Relaxed surfaces of Ti3Ge2 (P4/mbm)

Miller indices refer to the conventional cell with roughly a = 6.8 Å, c = 3.5 Å. A slab's termination, or an adsorbate's site, needn't be the most stable one. Unless it was free, the lattice is the bulk crystal's, which may come from another functional.

A (001) slab (16 Ge and 24 Ti atoms), relaxed in RPBE with the first 20 atoms held:
40
Lattice="6.859 0 0 0 6.859 0 0 0 27.0641" pbc="T T F"
Ti 4.568 1.139 6.187
Ti 1.139 2.291 6.187
Ti 5.72 4.568 6.187
Ti 2.291 5.72 6.187
Ge 2.508 0.922 7.849
Ge 5.937 2.508 7.849
Ge 0.922 4.351 7.849
Ge 4.351 5.937 7.849
Ti 0 0 7.92
Ti 3.43 3.43 7.92
Ti 4.585 1.155 9.633
Ti 1.155 2.274 9.633
Ti 5.704 4.585 9.633
Ti 2.274 5.704 9.633
Ti 0 0 11.399
Ge 2.511 0.918 11.399
Ge 5.941 2.511 11.399
Ti 3.43 3.43 11.399
Ge 0.918 4.348 11.399
Ge 4.348 5.941 11.399
Ti 4.588 1.159 13.157
Ti 1.159 2.271 13.157
Ti 5.7 4.588 13.157
Ti 2.271 5.7 13.157
Ti 0 0 14.893
Ge 2.516 0.913 14.931
Ge 5.946 2.516 14.931
Ti 3.43 3.43 14.893
Ge 0.913 4.343 14.931
Ge 4.343 5.946 14.931
Ti 4.595 1.166 16.712
Ti 1.166 2.264 16.712
Ti 5.693 4.595 16.712
Ti 2.264 5.693 16.712
Ti 0 0 18.301
Ti 3.43 3.43 18.301
Ge 2.539 0.89 18.532
Ge 5.969 2.539 18.532
Ge 0.89 4.32 18.532
Ge 4.32 5.969 18.532

A (001) slab with Cl added as an adsorbate (1 Cl, 16 Ge and 24 Ti atoms), relaxed in RPBE with the first 20 atoms held:
41
Lattice="6.859 0 0 0 6.859 0 0 0 27.0641" pbc="T T F"
Ge 2.539 0.891 6.017
Ge 5.969 2.539 6.017
Ge 0.891 4.32 6.017
Ge 4.32 5.969 6.017
Ti 0 0 6.259
Ti 3.43 3.43 6.259
Ti 4.594 1.165 7.842
Ti 1.165 2.265 7.842
Ti 5.694 4.594 7.842
Ti 2.265 5.694 7.842
Ti 0 0 9.633
Ge 2.511 0.918 9.633
Ge 5.941 2.511 9.633
Ti 3.43 3.43 9.633
Ge 0.918 4.348 9.633
Ge 4.348 5.941 9.633
Ti 4.585 1.155 11.399
Ti 1.155 2.274 11.399
Ti 5.704 4.585 11.399
Ti 2.274 5.704 11.399
Ti 6.857 0 13.167
Ge 2.505 0.911 13.159
Ge 5.949 2.52 13.151
Ti 3.43 3.427 13.167
Ge 0.925 4.354 13.16
Ge 4.341 5.934 13.159
Ti 4.579 1.15 14.878
Ti 1.177 2.304 14.918
Ti 5.733 4.606 14.918
Ti 2.258 5.687 14.949
Ti 0.029 0.011 16.643
Ge 5.934 2.504 16.59
Ti 3.441 3.458 16.643
Ge 2.534 0.955 16.676
Ge 4.385 5.964 16.676
Ge 0.917 4.346 16.849
Ti 4.613 1.183 18.353
Ti 1 2.109 18.383
Ti 5.538 4.429 18.383
Ti 2.405 5.834 18.361
Cl 6.034 2.604 20.092

A (001) slab with Cl added as an adsorbate (1 Cl, 16 Ge and 24 Ti atoms), relaxed in RPBE with the first 20 atoms held:
41
Lattice="6.859 0 0 0 6.859 0 0 0 27.0641" pbc="T T F"
Ge 2.539 0.891 6.017
Ge 5.969 2.539 6.017
Ge 0.891 4.32 6.017
Ge 4.32 5.969 6.017
Ti 0 0 6.259
Ti 3.43 3.43 6.259
Ti 4.594 1.165 7.842
Ti 1.165 2.265 7.842
Ti 5.694 4.594 7.842
Ti 2.265 5.694 7.842
Ti 0 0 9.633
Ge 2.511 0.918 9.633
Ge 5.941 2.511 9.633
Ti 3.43 3.43 9.633
Ge 0.918 4.348 9.633
Ge 4.348 5.941 9.633
Ti 4.585 1.155 11.399
Ti 1.155 2.274 11.399
Ti 5.704 4.585 11.399
Ti 2.274 5.704 11.399
Ge 2.512 0.917 13.147
Ge 4.347 5.942 13.147
Ti 0 0 13.166
Ge 5.939 2.51 13.167
Ti 3.43 3.43 13.166
Ge 0.92 4.349 13.167
Ti 4.56 1.13 14.919
Ti 1.176 2.254 14.907
Ti 5.683 4.605 14.907
Ti 2.299 5.729 14.919
Ge 5.928 2.499 16.623
Ge 0.931 4.36 16.623
Ti 0 0 16.661
Ti 3.43 3.43 16.661
Ge 2.499 0.931 16.756
Ge 4.36 5.928 16.756
Ti 4.627 1.197 18.401
Ti 1.027 2.402 18.352
Ti 5.832 4.457 18.352
Ti 2.232 5.662 18.401
Cl 3.43 0.001 20.235

A (001) slab (16 Ge and 24 Ti atoms), relaxed in RPBE with the first 20 atoms held:
40
Lattice="6.859 0 0 0 6.859 0 0 0 27.0641" pbc="T T F"
Ge 2.539 0.891 6.017
Ge 5.969 2.539 6.017
Ge 0.891 4.32 6.017
Ge 4.32 5.969 6.017
Ti 0 0 6.259
Ti 3.43 3.43 6.259
Ti 4.594 1.165 7.842
Ti 1.165 2.265 7.842
Ti 5.694 4.594 7.842
Ti 2.265 5.694 7.842
Ti 0 0 9.633
Ge 2.511 0.918 9.633
Ge 5.941 2.511 9.633
Ti 3.43 3.43 9.633
Ge 0.918 4.348 9.633
Ge 4.348 5.941 9.633
Ti 4.585 1.155 11.399
Ti 1.155 2.274 11.399
Ti 5.704 4.585 11.399
Ti 2.274 5.704 11.399
Ge 2.51 0.909 13.137
Ge 4.338 5.939 13.137
Ti 6.857 0 13.171
Ge 5.946 2.516 13.17
Ti 3.43 3.428 13.171
Ge 0.926 4.355 13.178
Ti 4.536 1.106 14.896
Ti 1.225 2.248 14.907
Ti 5.677 4.654 14.907
Ti 2.304 5.734 14.951
Ge 5.947 2.517 16.469
Ti 0.023 0.021 16.648
Ti 3.45 3.452 16.648
Ge 0.906 4.336 16.641
Ge 2.536 0.944 16.845
Ge 4.374 5.966 16.845
Ti 4.809 1.379 18.35
Ti 0.879 2.297 18.368
Ti 5.727 4.308 18.368
Ti 2.18 5.609 18.351
